Relaxed structures: Lu3Ni on amorphous HfSiO4

The learned potential PET-MAD made the oxide and the electrode by melting and quenching. DFT then relaxed the atoms toward forces of 0.1 eV/Å.

A periodic stack of oxide and electrode (Hf19Lu37Ni12O76Si19), relaxed in r2SCAN:
163
Lattice="10.5 0 0 0 10.5 0 0 0 25.9465" pbc="T T T"
O 7.071 7.391 0.023
Hf 3.455 8.322 0.017
O 6.412 2.708 0.164
O 0.233 1.071 0.29
Si 9.304 1.895 0.369
O 5.327 9.393 0.537
O 1.52 9.264 0.61
Hf 5.323 1.13 0.927
O 3.174 4.381 0.861
O 3.279 1.077 1.07
Si 6.641 8.538 1.083
Hf 10.002 8.483 1.262
O 3.692 6.971 1.409
O 8.071 9.308 1.357
O 5.701 5.198 1.457
Si 4.115 5.449 1.634
O 0.067 6.626 1.609
O 8.657 2.02 1.86
Hf 1.557 0.345 2.05
Hf 6.912 3.721 2.019
O 8.549 4.874 2.14
Hf 3.054 2.878 2.176
O 5.02 2.62 2.275
O 6.451 0.528 2.439
O 6.237 7.903 2.53
O 10.18 10.083 2.572
Si 9.617 5.92 2.754
O 8.773 7.357 3.037
Hf 8.256 0.286 3.113
O 2.364 9.24 3.112
O 3.683 4.976 3.212
O 2.577 1.448 3.672
Si 7.329 7.732 3.711
O 6.681 3.952 4.036
O 10.351 5.524 4.119
O 7.583 9.151 4.442
O 3.557 7.274 4.548
Si 2.543 8.549 4.524
Si 3.536 5.662 4.683
O 6.848 6.559 4.697
O 8.49 1.031 4.977
Si 6.401 5.064 5.115
Si 2.456 0.889 5.17
O 1.192 7.99 5.282
O 0.864 0.64 5.425
O 2.289 4.978 5.425
O 3.046 9.832 5.51
O 4.825 5.217 5.602
Hf 0.603 6.106 5.997
O 3.316 1.8 6.173
Hf 9.851 1.78 6.297
Lu 7.641 10.014 6.531
O 9.531 3.778 6.561
O 7 4.801 6.628
O 9.15 6.349 6.69
Lu 0.802 9.441 7
Si 8.545 4.909 7.146
Lu 2.822 3.635 7.336
Lu 3.95 0.286 7.73
Lu 5.269 6.019 8.115
Ni 1.382 1.409 8.351
Ni 1.42 5.794 8.47
O 8.586 4.922 8.775
Lu 9.54 7.087 8.855
Ni 4.993 8.489 9.022
Lu 9.47 0.421 9.08
Lu 6.551 1.875 9.136
Lu 10.486 3.64 9.089
Lu 2.467 7.926 9.478
Ni 3.729 2.137 9.607
Ni 5.256 4.165 9.884
Lu 7.184 9.163 10.135
Lu 2.808 4.537 10.448
Lu 7.831 4.58 10.927
Lu 4.296 10.286 10.945
Lu 1.541 1.283 10.979
Lu 5.275 6.708 11.316
Lu 10.48 9.06 11.663
Ni 10.26 3.158 11.834
Lu 0.403 5.788 12.037
Lu 5.153 2.716 12.132
Lu 8.299 1.257 12.254
Lu 8.056 7.589 13.061
Lu 2.818 8.145 13.294
Ni 2.904 0.35 13.441
Ni 6.827 4.816 13.427
Lu 1.894 3.003 13.579
Lu 5.553 10.07 13.812
Ni 5.565 7.392 13.974
Lu 4.288 5.128 14.232
Lu 9.411 3.994 14.281
Ni 1.698 5.654 14.293
Lu 0.207 0.447 14.666
Lu 6.601 2.547 15.233
Lu 0.159 7.53 15.279
Ni 2.203 9.475 15.571
Lu 7.242 6.025 15.77
Lu 3.521 1.23 16.023
Lu 4.321 7.868 16.262
Lu 7.7 9.951 16.283
Lu 1.751 4.504 16.556
Ni 1.129 1.939 16.76
O 6.288 7.163 17.294
Lu 9.181 2.439 17.43
Lu 0.994 9.961 17.971
O 6.921 9.452 18.297
Si 6.628 7.891 18.688
Lu 1.196 2.557 19.439
O 7.977 7.366 19.445
O 5.274 7.723 19.546
Hf 6.55 0.425 19.695
O 10.267 8.985 19.686
O 4.563 0.655 19.756
O 5.343 4.557 19.817
O 2.269 6.324 19.77
Hf 4.24 6.152 20.053
O 1.92 0.043 20.185
Si 9.321 7.771 20.219
O 6.848 2.324 20.269
O 10.176 6.442 20.465
Si 3.314 0.762 20.772
Si 1.15 5.881 20.835
Si 6.22 3.737 20.89
O 1.104 4.266 20.904
O 2.775 2.28 21.084
O 6.641 9.506 21.091
Hf 8.782 2.641 21.158
O 0.205 1.748 21.285
O 7.673 4.35 21.282
Hf 0.02 10.253 21.393
O 8.981 8.448 21.739
O 4.203 6.21 21.953
O 3.843 0.177 22.215
O 5.362 3.321 22.19
O 1.491 6.412 22.346
Si 7.408 8.793 22.293
Hf 1.406 3.008 22.558
O 6.891 7.37 22.822
O 0.904 9.152 22.921
O 9.874 3.513 22.992
O 7.575 1.942 23.16
O 9.865 0.519 23.443
O 7.528 9.776 23.573
Si 3.538 0.646 23.727
O 2.04 1.372 23.715
O 2.384 4.174 23.714
Hf 3.338 5.872 23.667
Hf 0.397 7.331 23.827
Si 8.3 0.669 23.856
Hf 5.999 3.083 24.059
O 7.568 4.556 24.239
Si 9.195 4.289 24.277
O 9.801 5.778 24.349
O 5.032 4.858 24.38
Hf 6.416 6.385 24.442
O 4.738 1.439 24.479
O 4.6 7.32 24.648
O 3.067 9.877 24.622
Hf 0.923 10.278 24.726
O 2.069 7.136 24.829
O 10.063 8.657 25.171
O 8.294 0.923 25.457
O 9.472 3.337 25.58

A periodic stack of oxide and electrode (Hf19Lu37Ni12O76Si19), relaxed in r2SCAN:
163
Lattice="10.5 0 0 0 10.5 0 0 0 26.2504" pbc="T T T"
Hf 9.976 4.589 0.218
O 9.708 6.706 0.176
O 2.496 0.177 0.344
O 1.484 4.473 0.45
O 3.974 5.423 0.51
O 2.038 7.562 0.451
O 5.28 0.897 0.57
O 8.993 0.831 0.751
O 3.616 2.816 0.94
Hf 6.039 9.496 1.044
Si 2.93 4.345 1.105
O 7.758 8.643 1.103
Hf 1.473 9.332 1.317
O 10.058 3.008 1.726
Hf 8.825 7.239 1.894
Si 9.822 1.452 1.996
Hf 5.175 2.122 2.188
O 6.132 3.799 2.182
O 9.555 5.299 2.201
O 0.632 0.575 2.351
O 5.159 8.632 2.547
O 7.161 6.326 2.596
O 6.642 0.631 2.692
O 2.841 4.553 2.718
O 10.219 8.434 2.915
Si 6.605 4.967 3.231
O 2.812 9.678 3.155
O 8.956 1.644 3.409
O 3.923 1.804 3.696
Hf 9.713 3.966 3.673
Si 4.228 9.015 3.768
Si 7.674 0.709 3.966
O 1.204 2.842 3.987
Hf 2.011 0.911 4.071
O 7.753 4.226 4.13
Si 2.021 4.29 4.069
O 5.346 5.238 4.23
O 0.785 5.316 4.316
Si 9.908 9.033 4.431
O 8.431 9.808 4.365
O 3.841 7.699 4.649
O 4.981 10.039 4.75
O 0.6 10.036 4.949
O 6.96 1.495 5.175
O 3.056 4.28 5.29
Si 4.604 4.662 5.537
O 9.676 7.817 5.491
Hf 4.849 1.252 5.728
O 9.622 4.109 5.763
O 2.791 0.776 5.876
O 5.355 3.347 6.086
Si 3.974 7.483 6.24
Hf 10.262 5.921 6.328
Lu 7.685 3.542 6.513
O 4.532 5.94 6.585
O 2.518 7.73 6.885
O 5.2 8.303 6.949
Lu 1.612 9.716 7.075
Lu 8.306 8.484 7.404
O 5.307 0.51 7.488
Si 5.14 9.437 8.321
Lu 5.686 6.446 8.614
Ni 10.365 8.398 8.829
Ni 8.812 2.958 8.913
Lu 1.913 6.889 8.992
Lu 6.67 1.328 9.164
Lu 0.9 3.613 9.262
Lu 9.01 5.767 9.288
Lu 9.947 0.481 9.409
Ni 6.745 4.043 9.512
Lu 3.135 0.439 9.954
Ni 4.046 8.451 9.979
Lu 4.183 3.82 10.217
Lu 6.535 9.009 10.709
Ni 1.697 8.914 11.007
Ni 0.653 6.008 11.289
Lu 9.592 8.278 11.334
Ni 8.194 0.519 11.392
Lu 9.053 3.003 11.602
Lu 6.681 5.452 11.708
Lu 3.467 6.741 11.869
Lu 1.086 0.782 12.323
Lu 5.863 1.891 12.445
Lu 1.714 4.169 12.808
Lu 4.005 9.72 13.042
Lu 9.49 5.791 13.575
Lu 1.192 8.254 13.709
Lu 8.854 10.433 13.89
Ni 10.414 2.441 14.079
Lu 6.778 7.852 14.087
Lu 5.026 4.913 14.487
Ni 4.071 7.553 14.512
Lu 7.95 3.137 14.817
Ni 0.908 0.163 14.876
Lu 3.091 1.964 14.889
Ni 7.596 5.828 15.612
Lu 6.034 0.415 15.747
Lu 0.401 3.945 16.031
Lu 2.382 6.323 15.977
Ni 5.736 3 16.119
Lu 2.912 9.457 16.217
Lu 9.463 7.897 16.311
Lu 9.804 0.873 16.84
Lu 5.544 6.997 17.033
Lu 4.005 3.893 17.735
Lu 7.516 4.368 17.8
O 9.516 9.438 17.964
O 0.114 0.728 19.41
Lu 3.003 7.661 19.414
Si 10.25 9.614 19.372
O 0.977 8.565 19.587
O 4.41 3.381 19.919
O 7.688 4.374 20.079
O 9.936 5.809 20.067
O 9.957 3.093 20.394
O 1.991 2.318 20.518
Si 0.44 1.829 20.601
Hf 5.643 4.912 20.618
Si 9.186 4.512 20.698
O 9.383 9.171 20.712
O 4.226 6.273 20.909
Si 3.539 2.496 20.99
Hf 0.247 7.295 21.117
O 4.149 1.042 21.291
O 3.097 8.784 21.42
O 0.158 0.972 21.984
O 3.697 3.441 22.313
O 9.271 4.813 22.328
O 1.194 5.859 22.302
Hf 2.993 6.917 22.352
O 6.45 4.931 22.467
Hf 9.005 9.634 22.639
Hf 3.854 10.128 22.615
O 7.345 0.311 22.733
O 0.82 3.37 22.917
Si 0.215 4.83 23.102
O 7.749 8.131 23.117
O 10.433 8.204 23.098
O 5.036 8.526 23.2
O 2.471 0.404 23.838
Hf 0.87 1.655 23.807
Si 3.719 3.853 23.886
O 3.542 5.463 23.94
Si 6.407 8.195 24.008
O 5.049 0.779 24.072
Si 6.643 0.509 24.159
O 2.413 7.752 24.183
O 9.685 0.337 24.293
Hf 6.612 4.867 24.399
O 2.658 2.836 24.637
O 5.129 3.525 24.645
O 0.161 5.452 24.579
O 6.092 6.793 24.81
O 7.492 1.594 25.028
O 6.75 9.554 24.973
Hf 0.525 7.611 25.073
O 10.149 2.512 25.315
Si 9.038 1.319 25.452
O 8.17 4.448 25.484
Hf 3.685 1.326 25.618
Hf 3.713 7.03 25.634
O 0.15 9.204 26.149
O 4.66 8.61 26.181

A periodic stack of oxide and electrode (Hf19Lu37Ni12O76Si19), relaxed in r2SCAN:
163
Lattice="10.5 0 0 0 10.5 0 0 0 26.5786" pbc="T T T"
O 5.675 2.471 0.027
Hf 7.7 2.613 0
O 3.339 5.561 0.209
O 5.379 9.84 0.317
Hf 0.788 2.265 0.384
Hf 9.916 6.955 0.598
Si 1.967 9.358 0.848
O 1.076 8.06 0.923
O 9.462 2.341 1.089
O 7.819 10.299 1.121
O 1.06 0.14 1.493
O 5.192 7.52 1.507
O 8.341 7.649 1.503
Si 4.866 9.1 1.669
O 3.275 9.271 1.812
O 1.992 2.722 1.913
O 10.412 5.551 1.879
Hf 4.182 5.931 1.894
O 7.228 3.077 2.173
O 4.429 3.795 2.321
Si 3.274 2.619 2.831
Hf 7.924 9.058 2.793
O 4.221 1.347 2.963
Si 5.965 3.694 2.953
O 5.724 9.579 2.973
O 6.111 5.343 3.112
Si 0.474 10.486 3.087
O 2.906 6.401 3.246
O 9.825 9.387 3.174
Si 10.198 5.502 3.448
O 10.399 1.4 3.586
Hf 8.65 2.24 3.646
O 7.6 0.598 3.829
O 8.628 5.29 3.817
O 0.359 4.113 4.012
O 1.738 10.097 4
Si 7.22 6.016 4.222
O 0.455 6.721 4.228
O 7.319 7.597 4.177
Hf 5.571 0.713 4.333
O 5.933 2.886 4.344
O 2.825 3.072 4.33
Si 2.046 6.696 4.591
Si 1.614 3.887 5.013
O 2.569 8.016 5.334
Si 2.551 9.649 5.309
O 4.041 10.304 5.337
O 8.464 2.745 5.547
O 2.248 5.342 5.516
O 6.74 5.389 5.649
O 6.013 1.173 6.348
O 1.152 3.232 6.385
Hf 6.557 3.276 6.495
O 1.994 10.283 6.684
Hf 3.716 1.132 7.346
O 4.45 3.14 7.308
Lu 9.828 2.658 7.38
Lu 7.17 6.566 7.477
Lu 2.458 4.282 7.948
Lu 6.612 0.134 8.344
Ni 7.625 4.292 8.52
Lu 1.252 9.714 8.618
Lu 4.167 7.87 9.059
Ni 1.794 6.909 9.234
Ni 2.186 1.766 9.259
Lu 5.241 3.216 9.449
Lu 9.98 5.652 9.455
Ni 0.621 3.309 9.887
Lu 8.874 8.783 10.188
Lu 8.444 2.701 10.285
Ni 6.238 8.781 10.341
Lu 3.901 0.422 10.702
Lu 6.683 6.067 10.734
Lu 3.209 5.444 11.108
Ni 2.654 2.894 11.42
Lu 0.559 1.017 11.558
Lu 1.166 7.906 11.625
Lu 6.938 0.408 11.817
Ni 9.183 6.646 12.116
Ni 8.044 4.459 12.191
Lu 0.367 4.383 12.358
Lu 5.268 3.033 12.834
Lu 4.96 8.476 12.779
Lu 8.895 9.039 13.548
Ni 4.16 0.505 13.821
Lu 8.553 2.651 13.936
Lu 2.331 2.493 14.22
Lu 6.887 5.767 14.253
Lu 3.298 5.755 14.446
Lu 2.096 9.241 14.499
Lu 10.461 6.406 14.732
Lu 6.448 0.409 15.126
Ni 0.048 3.621 15.302
Ni 10.328 8.867 15.76
Lu 10.083 0.991 16.35
Lu 5.237 3.428 16.278
Lu 4.919 8.082 16.286
Lu 3.552 0.563 16.644
Lu 8.067 8.026 16.75
Ni 6.454 5.849 16.873
Lu 8.407 3.989 17.025
Lu 1.702 4.335 17.116
Lu 1.594 8.001 17.474
Lu 6.603 0.405 18.236
O 1.37 6.011 18.545
Lu 5.929 6.178 19.351
O 0.465 8.087 19.705
Si 0.688 6.436 19.937
O 9.774 5.718 20.245
O 8.728 9.53 20.443
O 6.108 9.725 20.379
O 3.295 10.437 20.487
O 0.691 10.492 20.749
O 7.377 7.249 20.847
Si 10.292 9.149 20.797
O 6.619 4.825 20.945
O 2.054 2.359 20.998
O 4.351 7.884 21.038
Si 4.539 9.502 21.002
Si 7.394 8.844 21.07
Si 2.053 0.762 21.201
O 1.681 6.215 21.231
Hf 8.446 5.454 21.7
O 3.793 4.725 21.806
Hf 1.811 4.165 21.965
O 10.201 8.331 22.181
O 5.705 2.095 22.44
Hf 5.557 4.02 22.503
O 4.679 10.052 22.522
O 8.094 3.669 22.654
Hf 3.805 6.789 22.687
O 7.115 9.037 22.693
O 8.138 1.025 22.84
O 10.429 2.173 22.778
O 2.059 0.559 22.911
O 10.457 5.088 22.867
O 2.353 8.237 23.172
Si 8.875 2.366 23.273
O 5.593 5.969 23.31
Hf 0.66 7 23.328
Hf 6.314 0.542 23.409
O 8.311 6.329 23.571
Si 1.171 1.727 23.745
O 2.063 3.091 23.667
O 2.374 5.705 23.744
Hf 6.74 7.527 24.043
O 4.702 8.095 24.191
Hf 3.382 9.656 24.211
O 4.576 3.658 24.496
O 4.544 0.916 24.674
O 8.969 2.672 24.868
Hf 9.383 4.952 25.005
O 0.829 1.226 25.204
O 0.023 6.93 25.157
Hf 2.651 4.437 25.336
O 7.136 0.718 25.354
Si 4.518 2.335 25.517
O 7.274 8.631 25.551
O 0.715 4.065 25.894
O 2.481 9.664 25.931
O 3.032 2.581 26.147
O 7.716 4.473 26.052
Si 6.941 9.975 26.409

A periodic stack of oxide and electrode (Hf19Lu37Ni12O76Si19), relaxed in r2SCAN:
163
Lattice="10.5 0 0 0 10.5 0 0 0 26.2355" pbc="T T T"
O 3.225 3.879 0.048
O 9.061 6.792 0.104
O 0.399 0.824 0.24
Si 10.228 2.317 0.241
Hf 4.145 2.126 0.392
O 8.62 2.135 0.359
O 3.343 0.118 0.568
O 6.708 7.809 0.763
O 6.006 2.444 0.866
Hf 0.284 7.12 0.895
O 9.529 9.16 0.917
O 7.75 4.501 1.101
O 1.452 5.542 1.095
Si 7.487 2.935 1.203
O 1.428 9.095 1.415
Si 0.138 10.227 1.392
O 0.258 3.025 1.63
Hf 7.853 6.323 1.845
Si 2.941 9.77 1.928
O 3.738 5.791 2.022
O 3.241 2.331 2.131
Hf 2.351 4.043 2.206
O 4.193 8.829 2.283
O 9.775 6.452 2.582
O 10.337 0.481 2.792
O 7.852 2.429 2.78
O 6.391 0.192 3.333
O 2.438 10.386 3.314
O 7.514 8.058 3.386
O 7.121 5.425 3.531
Hf 10 2.611 3.566
Si 3.557 6.154 3.635
O 0.954 4.109 3.739
O 2.035 6.777 3.808
Hf 5.512 8.883 3.753
Si 7.07 1.495 3.942
O 3.379 4.572 4.12
O 4.725 7.023 4.303
O 10.197 8.564 4.338
Hf 0.353 5.944 4.495
Si 8.645 8.136 4.556
Hf 0.928 10.289 4.626
O 8.543 1.135 4.723
O 9.153 4.182 4.661
O 0.826 1.849 4.854
Si 7.86 5.173 4.915
O 6.261 2.343 5.002
O 8.82 6.601 5.183
O 4.813 9.67 5.452
O 3.54 1.654 5.574
Hf 2.296 3.322 5.568
O 7.942 9.184 5.624
Si 8.601 0.159 6.071
O 1.196 5.191 6.125
O 2.216 9.966 6.101
O 7.015 4.921 6.265
Si 3.719 0.168 6.396
O 10.144 10.446 6.393
Hf 5.34 2.396 6.828
O 3.861 3.884 6.806
O 7.511 0.635 7.137
Lu 5.068 5.71 7.28
Lu 6.076 9.339 7.407
Lu 1.111 10.306 8.145
Lu 0.972 5.688 8.24
Lu 7.858 4.595 8.376
Ni 4.334 0.564 8.46
Lu 3.206 3.206 9.011
Ni 6.513 7.234 8.973
Lu 9.177 7.949 9.146
Lu 7.754 0.981 9.298
Ni 5.894 2.976 9.315
Lu 3.867 8.34 9.566
Ni 1.217 8.071 9.923
Lu 0.064 2.639 10.189
Lu 5.551 5.338 10.507
Ni 9.962 10.342 10.459
Lu 4.864 1.166 11.124
Lu 2.24 5.874 11.197
Lu 6.846 8.796 11.227
Lu 9.259 5.46 11.33
Lu 1.923 10.489 11.251
Lu 7.365 2.876 11.831
Lu 0.082 8.145 12.36
Lu 3.776 8.235 13.168
Lu 9.729 0.704 13.279
Lu 0.881 3.785 13.456
Lu 6.671 6.089 13.571
Lu 4.351 3.879 13.732
Ni 9.416 5.981 14.011
Lu 2.797 0.988 14.211
Lu 8.127 8.615 14.485
Ni 1.406 9.275 14.469
Lu 8.419 3.47 14.723
Lu 6.136 0.91 14.795
Lu 1.407 6.542 15.157
Ni 5.604 8.232 15.207
Ni 6.048 3.642 15.813
Ni 8.527 0.552 15.912
Ni 2.49 4.105 15.888
Ni 10.355 4.415 16.182
Lu 0.582 1.955 16.281
Lu 4.686 5.888 16.381
Lu 3.386 9.247 16.365
Lu 8.419 6.106 16.481
Lu 10.317 9.111 16.798
Lu 4.057 2.533 17.254
Lu 6.924 9.295 17.278
Lu 7.729 2.486 17.596
Lu 1.23 4.969 18.292
O 10.188 8.821 19.07
O 6.273 1.43 19.529
O 4.155 2.971 19.512
O 7.728 9.81 19.587
O 0.314 6.233 20.073
Si 9.24 9.634 20.218
O 1.322 3.886 20.267
Si 0.272 7.809 20.319
Si 6.529 0.085 20.44
Si 5.488 2.638 20.393
O 5.168 9.676 20.468
O 6.705 3.686 20.641
O 10.009 0.236 21.002
O 9.292 8.19 21.143
O 1.413 8.584 21.069
Hf 2.82 2.906 21.282
O 2.284 1.025 21.368
O 3.674 4.723 21.743
Hf 0.236 4.85 21.723
O 4.869 2.155 21.81
O 4.285 7.352 21.787
O 6.698 8.253 21.811
Si 5.159 8.711 21.812
O 7.081 0.49 21.875
O 8.737 5.658 22.154
Hf 1.236 10.262 22.342
Hf 7.373 4.11 22.448
Si 4.397 5.885 22.53
O 9.461 3.382 22.644
O 1.398 3.401 22.831
Hf 8.105 7.428 22.806
O 5.967 5.538 22.851
O 0.932 6.298 22.875
O 4.839 9.687 23.094
O 0.115 1.021 23.471
Si 0.126 2.596 23.539
O 2.225 8.66 23.547
Hf 6.215 1.002 23.624
O 6.943 2.801 23.8
Si 1.965 7.088 23.81
O 3.392 6.163 23.886
O 9.24 8.479 24.012
O 6.809 7.59 24.536
Hf 3.586 9.927 24.708
O 4.498 1.232 24.768
O 7.236 10.427 24.943
O 0.092 3.087 25.112
O 1.597 7.008 25.406
Hf 8.174 8.848 25.605
O 4.247 8.002 25.678
Si 5.731 7.296 25.756
O 5.328 5.762 25.973
Hf 3.317 5.888 26.18

A periodic stack of oxide and electrode (Hf19Lu37Ni12O76Si19), relaxed in r2SCAN:
163
Lattice="10.5 0 0 0 10.5 0 0 0 26.4909" pbc="T T T"
Hf 8.359 6.449 -0.001
O 1.432 10.126 0.247
O 4.497 8.69 0.31
O 10.308 3.231 0.462
O 7.125 4.955 0.552
Si 5.825 4.079 0.899
O 4.499 5.095 0.989
O 9.383 0.367 1.265
O 7.414 7.706 1.432
O 3.102 6.996 1.707
Hf 7.742 9.657 1.685
Hf 0.985 6.519 1.829
O 5.923 10.326 1.821
O 9.461 6.168 1.871
Si 4.665 9.282 1.874
Si 1.679 10.05 1.86
Hf 10.071 2.206 2.07
O 2.062 4.799 2.213
O 0.82 8.691 2.229
O 5.853 3.321 2.336
Si 3.509 5.5 2.29
O 3.24 9.937 2.262
O 1.157 0.966 2.561
O 8.193 2.291 2.629
O 5.127 8.238 3.016
Hf 7.908 6.746 3.291
Si 7.112 3.206 3.38
O 8.639 8.837 3.365
O 7.494 4.784 3.651
O 4.314 5.628 3.659
O 1.012 6.702 3.813
O 0.075 3.017 3.92
Hf 0.002 8.404 4.231
O 1.21 9.905 4.598
O 9.267 6.623 4.745
Hf 4.682 7.312 4.723
Hf 1.073 1.328 4.797
O 6.865 2.669 4.894
Hf 10.488 4.845 5.084
O 6.633 6.931 5.058
O 1.898 4.807 5.563
O 3.571 8.709 5.583
O 4.349 3.584 5.908
Lu 6.281 4.645 5.854
O 9.811 8.774 6.142
O 2.278 1.869 6.197
O 10.171 0.919 6.256
O 4.279 6.016 6.329
Lu 8.127 2.023 6.635
Si 3.195 4.678 6.55
Lu 8.322 7.269 6.803
Si 3.124 9.358 6.976
Ni 9.156 4.44 7.148
O 1.53 9.532 7.303
Si 10.328 9.926 7.264
O 4.001 0.168 7.375
Hf 4.091 2.235 7.424
Lu 0.774 2.673 7.688
O 3.567 8.379 8.236
Lu 4.401 6.394 8.56
Ni 2.854 4.122 8.653
Lu 0.404 5.606 8.954
Lu 5.316 9.77 9.067
Lu 7.582 5.243 9.261
Ni 6.96 7.718 9.357
Lu 1.702 8.527 9.577
Lu 8.887 10.235 9.619
Lu 6.49 2.244 9.85
Lu 2.243 1.121 10.235
Ni 1.494 3.549 10.498
Lu 9.591 2.914 10.628
Ni 2.688 6.202 10.673
Lu 3.933 3.787 11.203
Ni 6.846 9.261 11.343
Lu 9.154 7.699 11.445
Lu 5.466 6.883 11.572
Ni 0.31 10.191 11.633
Ni 8.688 5.143 11.819
Lu 4.824 0.326 12.437
Lu 0.909 5.28 12.37
Lu 8.154 0.787 12.535
Lu 2.301 8.492 12.711
Lu 1.287 1.819 13.053
Lu 6.742 3.837 13.281
Lu 6.761 8.477 13.978
Lu 3.914 5.484 14.29
Lu 9.12 5.981 14.505
Lu 10.012 9.68 14.469
Ni 1.31 4.542 14.789
Ni 1.966 10.252 14.886
Lu 3.593 2.187 15.173
Ni 6.589 5.968 15.184
Lu 9.905 2.733 15.375
Lu 6.83 1.143 15.649
Lu 1.435 7.263 15.71
Lu 4.194 9.247 15.651
Ni 5.693 3.704 15.844
Lu 7.75 7.99 16.905
Lu 1.91 4.258 17.165
Lu 1.425 0.497 17.382
Lu 7.7 4.535 17.436
Lu 4.902 6.215 17.398
Lu 4.72 2.982 18.193
O 8.34 8.045 18.977
O 10.472 9.933 18.967
O 4.973 6.897 19.479
O 8.232 4.975 19.59
Si 9.63 8.717 19.695
O 1.786 1.402 19.96
Hf 6.899 6.549 19.97
O 3.702 3.274 20.185
O 0.115 7.64 20.335
Hf 10.369 0.983 20.398
O 9.442 2.687 20.423
Hf 3.926 5.383 20.374
O 2.212 6.206 20.667
Si 9.087 4.226 20.76
Si 2.996 1.99 20.9
O 9.014 9.693 20.932
O 10.434 5.057 21.018
O 4.161 0.911 21.203
Si 0.734 6.446 21.246
O 7.895 7.406 21.548
O 6.438 9.613 21.458
O 5.496 5.842 21.756
Si 7.841 8.958 21.882
O 8.15 4.269 22.08
O 0.379 0.602 22.206
O 2.387 2.466 22.327
O 6.917 1.927 22.369
Hf 5.57 0.538 22.493
O 3.545 4.696 22.728
O 0.737 6.828 22.814
Si 7.365 3.301 23.111
Si 5.032 5.285 23.23
Si 2.548 3.604 23.45
O 8.064 9.327 23.46
O 6.034 4.08 23.622
Si 0.895 0.244 23.661
O 2.485 0.16 23.831
O 1.072 4.064 23.836
O 4.884 1.306 24.242
O 0.313 9.287 24.187
O 5.605 9.44 24.283
O 8.348 3.021 24.357
O 4.684 6.133 24.557
Hf 0.725 7.263 24.726
Si 7.115 8.952 24.75
O 0.11 1.205 24.773
O 3.255 3.232 24.865
O 2.692 8.161 24.936
Hf 10.091 3.581 25.04
O 7.235 7.405 25.141
O 9.713 5.574 25.225
Hf 3.753 9.979 25.189
Si 4.356 2.214 25.478
O 7.828 9.803 25.993
Hf 10.039 10.068 25.984
Hf 3.643 6.859 26.119
O 5.52 3.019 26.229
O 1.72 6.21 26.191
O 9.937 8.005 26.206
O 3.73 1.052 26.405
